Relaxed crystal structures

Bi3RuO7 (C2221), relaxed in r2SCAN+rVV10:
{"group": "C222_1", "cell": {"a": 7.739, "b": 10.689, "c": 7.484}, "sites": [["Bi", "4a", 0.041, 0, 0], ["Bi", "8c", 0.2347, 0.2638, 0.7581], ["Ru", "4a", 0.501, 0, 0], ["O", "4b", 0, 0.1364, 0.25], ["O", "4b", 0, 0.5536, 0.25], ["O", "4b", 0, 0.8628, 0.25], ["O", "8c", 0.1704, 0.3717, 0.0391], ["O", "8c", 0.1984, 0.3813, 0.4671]]}

BiMn2O6 (P-31m), relaxed in r2SCAN+rVV10:
{"group": "P-31m", "cell": {"a": 4.925, "c": 4.713}, "sites": [["Bi", "1a", 0, 0, 0], ["Mn", "2d", "1/3", "2/3", 0.5], ["O", "6k", 0.3718, 0, 0.2794]]}

Bi14CrO24 (P1), relaxed in r2SCAN+rVV10:
{"group": "P1", "cell": {"a": 8.638, "b": 8.651, "c": 10.441, "alpha": 65.94, "beta": 65.98, "gamma": 89.87}, "sites": [["Bi", "1a", 0, 0, 0], ["Bi", "1a", 0.0233, 0.4889, 0.6635], ["Bi", "1a", 0.1125, 0.936, 0.3492], ["Bi", "1a", 0.1907, 0.4023, 0.9969], ["Bi", "1a", 0.249, 0.8373, 0.6635], ["Bi", "1a", 0.3324, 0.3342, 0.3301], ["Bi", "1a", 0.4014, 0.8091, 0.0035], ["Bi", "1a", 0.5254, 0.745, 0.3251], ["Bi", "1a", 0.59, 0.2156, 0.9989], ["Bi", "1a", 0.6693, 0.7123, 0.6698], ["Bi", "1a", 0.7381, 0.1498, 0.3287], ["Bi", "1a", 0.8058, 0.618, 0.9857], ["Bi", "1a", 0.8965, 0.0624, 0.6693], ["Bi", "1a", 0.9284, 0.5527, 0.3247], ["Cr", "1a", 0.4713, 0.3028, 0.631], ["O", "1a", 0.0032, 0.8773, 0.8257], ["O", "1a", 0.0691, 0.5791, 0.8197], ["O", "1a", 0.0815, 0.3961, 0.4243], ["O", "1a", 0.1293, 0.7685, 0.1751], ["O", "1a", 0.1585, 0.0338, 0.5114], ["O", "1a", 0.2254, 0.7304, 0.5096], ["O", "1a", 0.2711, 0.2172, 0.6876], ["O", "1a", 0.2816, 0.2675, 0.1758], ["O", "1a", 0.3503, 0.644, 0.9083], ["O", "1a", 0.4624, 0.9438, 0.1659], ["O", "1a", 0.4629, 0.6076, 0.1598], ["O", "1a", 0.4741, 0.4559, 0.6866], ["O", "1a", 0.5667, 0.3912, 0.4379], ["O", "1a", 0.5762, 0.9061, 0.423], ["O", "1a", 0.5759, 0.155, 0.6971], ["O", "1a", 0.6381, 0.2775, 0.154], ["O", "1a", 0.6998, 0.818, 0.8271], ["O", "1a", 0.7619, 0.512, 0.8206], ["O", "1a", 0.7971, 0.7829, 0.15], ["O", "1a", 0.8416, 0.1557, 0.9075], ["O", "1a", 0.8571, 0.9758, 0.5098], ["O", "1a", 0.917, 0.6701, 0.5095], ["O", "1a", 0.9537, 0.0894, 0.1824], ["O", "1a", 0.9747, 0.4588, 0.1465]]}

Bi2NiO6 (P42/mnm), relaxed in r2SCAN+rVV10:
{"group": "P4_2/mnm", "cell": {"a": 4.797, "c": 9.717}, "sites": [["Bi", "4e", 0, 0, 0.3333], ["Ni", "2a", 0, 0, 0], ["O", "4f", 0.2967, 0.2967, 0], ["O", "8j", 0.3108, 0.3108, 0.339]]}

Ba3Bi2RuO9 (P-1), relaxed in r2SCAN+rVV10:
{"group": "P-1", "cell": {"a": 5.995, "b": 8.583, "c": 10.461, "alpha": 65.68, "beta": 72.98, "gamma": 89.54}, "sites": [["Ba", "2i", 0.178, 0.4159, 0.6577], ["Ba", "2i", 0.1753, 0.9295, 0.6577], ["Ba", "2i", 0.5002, 0.7616, 0.0039], ["Bi", "1a", 0, 0, 0], ["Bi", "1c", 0, 0.5, 0], ["Bi", "2i", 0.3285, 0.3323, 0.3302], ["Ru", "2i", 0.3309, 0.834, 0.3335], ["O", "2i", 0.0055, 0.7571, 0.4637], ["O", "2i", -0.0212, 0.7319, 0.0201], ["O", "2i", 0.0837, 0.3904, 0.1994], ["O", "2i", 0.2139, 0.9287, 0.1613], ["O", "2i", 0.3462, 0.6108, 0.3215], ["O", "2i", 0.345, 0.0828, 0.8048], ["O", "2i", 0.3149, 0.0575, 0.349], ["O", "2i", 0.3594, 0.5776, 0.8754], ["O", "2i", 0.4518, 0.7436, 0.5009]]}

Bi2FeO6 (P42/mnm), relaxed in r2SCAN+rVV10:
{"group": "P4_2/mnm", "cell": {"a": 4.852, "c": 9.877}, "sites": [["Bi", "4e", 0, 0, 0.3338], ["Fe", "2a", 0, 0, 0], ["O", "4f", 0.293, 0.293, 0], ["O", "8j", 0.3125, 0.3125, 0.3429]]}

Bi2FeO6 (P42/mnm), relaxed in r2SCAN+U:
{"group": "P4_2/mnm", "cell": {"a": 4.876, "c": 9.916}, "sites": [["Bi", "4e", 0, 0, 0.3335], ["Fe", "2a", 0, 0, 0], ["O", "4f", 0.2962, 0.2962, 0], ["O", "8j", 0.3122, 0.3122, 0.3415]]}

Bi2NiO6 (P321), relaxed in r2SCAN+rVV10:
{"group": "P321", "cell": {"a": 8.744, "c": 5.1}, "sites": [["Bi", "3e", 0.3834, 0, 0], ["Bi", "3f", 0.7094, 0, 0.5], ["Ni", "1a", 0, 0, 0], ["Ni", "2d", "1/3", "2/3", 0.5122], ["O", "6g", 0.0865, 0.1997, 0.2137], ["O", "6g", 0.1389, 0.5975, 0.3018], ["O", "6g", 0.2335, 0.4602, 0.7218]]}
